Relaxed crystal structures

Mo5SiAs2 (I4/mcm), relaxed in r2SCAN:
{"group": "I4/mcm", "cell": {"a": 9.68, "c": 5.036}, "sites": [["Mo", "4b", 0, 0.5, 0.25], ["Mo", "16k", 0.0723, 0.2209, 0], ["Si", "4a", 0, 0, 0.25], ["As", "8h", 0.1688, 0.6688, 0]]}

MoFeSi2 (P21), relaxed in r2SCAN:
{"group": "P2_1", "cell": {"a": 4.718, "b": 4.701, "c": 4.698, "beta": 89.36}, "sites": [["Mo", "2a", 0.1302, 0.137, 0.8868], ["Fe", "2a", 0.3575, 0.8674, 0.3876], ["Si", "2a", 0.8178, 0.8549, 0.5911], ["Si", "2a", 0.6362, 0.1568, 0.1048]]}

VMo9As8 (P4/m), relaxed in PBEsol:
{"group": "P4/m", "cell": {"a": 9.533, "c": 3.243}, "sites": [["V", "1a", 0, 0, 0], ["Mo", "1d", 0.5, 0.5, 0.5], ["Mo", "4j", 0.2983, 0.3784, 0], ["Mo", "4k", 0.8029, 0.8783, 0.5], ["As", "4j", 0.0564, 0.2843, 0], ["As", "4k", 0.5585, 0.7878, 0.5]]}

Mo3NiSi4 (R3), relaxed in r2SCAN:
{"group": "R3", "cell": {"a": 6.802, "c": 8.167}, "sites": [["Ni", "3a", 0, 0, 0.137], ["Mo", "9b", 0.0794, 0.6547, 0.2846], ["Si", "3a", 0, 0, 0.8551], ["Si", "9b", 0.2868, 0.049, 0.3759]]}

Mo3NiGe4 (R3), relaxed in PBEsol:
{"group": "R3", "cell": {"a": 6.93, "c": 8.403}, "sites": [["Ni", "3a", 0, 0, 0.137], ["Mo", "9b", 0.0815, 0.6533, 0.2843], ["Ge", "3a", 0, 0, 0.8523], ["Ge", "9b", 0.2781, 0.0483, 0.3765]]}

Mo3NiGe3Si (R3), relaxed in r2SCAN:
{"group": "R3", "cell": {"a": 6.947, "c": 8.334}, "sites": [["Ni", "3a", 0, 0, 0.137], ["Mo", "9b", 0.0816, 0.6535, 0.2934], ["Si", "3a", 0, 0, 0.8595], ["Ge", "9b", 0.2819, 0.0494, 0.3828]]}

MoN (P63mc), relaxed in PBEsol:
{"group": "P6_3mc", "cell": {"a": 5.682, "c": 5.621}, "sites": [["Mo", "2a", 0, 0, 0.25], ["Mo", "6c", 0.4896, 0.5104, 0.2428], ["N", "2b", "1/3", "2/3", 0.5128], ["N", "6c", 0.1666, 0.8334, -0.0118]]}

WMo3N4 (P63mc), relaxed in PBEsol:
{"group": "P6_3mc", "cell": {"a": 5.678, "c": 5.647}, "sites": [["W", "2a", 0, 0, 0.25], ["Mo", "6c", 0.4909, 0.5091, 0.2442], ["N", "2b", "1/3", "2/3", 0.5131], ["N", "6c", 0.1645, 0.8355, 0.9898]]}

WMo3N4 (P63mc), no spin, relaxed in r2SCAN:
{"group": "P6_3mc", "cell": {"a": 5.73, "c": 5.661}, "sites": [["W", "2a", 0, 0, 0.25], ["Mo", "6c", 0.4868, 0.5132, 0.2439], ["N", "2b", "1/3", "2/3", 0.5189], ["N", "6c", 0.1639, 0.8361, 0.9873]]}

MoN (P63mc), no spin, relaxed in r2SCAN:
{"group": "P6_3mc", "cell": {"a": 5.737, "c": 5.638}, "sites": [["Mo", "2a", 0, 0, 0.25], ["Mo", "6c", 0.4858, 0.5142, 0.2434], ["N", "2b", "1/3", "2/3", 0.5187], ["N", "6c", 0.1665, 0.8335, 0.987]]}

WMo3N4 (Cmc21), relaxed in r2SCAN:
{"group": "Cmc2_1", "cell": {"a": 5.724, "b": 10.03, "c": 5.632}, "sites": [["W", "4a", 0, 0.0132, 0], ["Mo", "4a", 0, 0.486, 0.4994], ["Mo", "8b", 0.2359, 0.2369, 0.0027], ["N", "4a", 0, 0.1633, 0.2762], ["N", "4a", 0, 0.3339, 0.759], ["N", "8b", 0.2461, 0.0827, 0.7347]]}
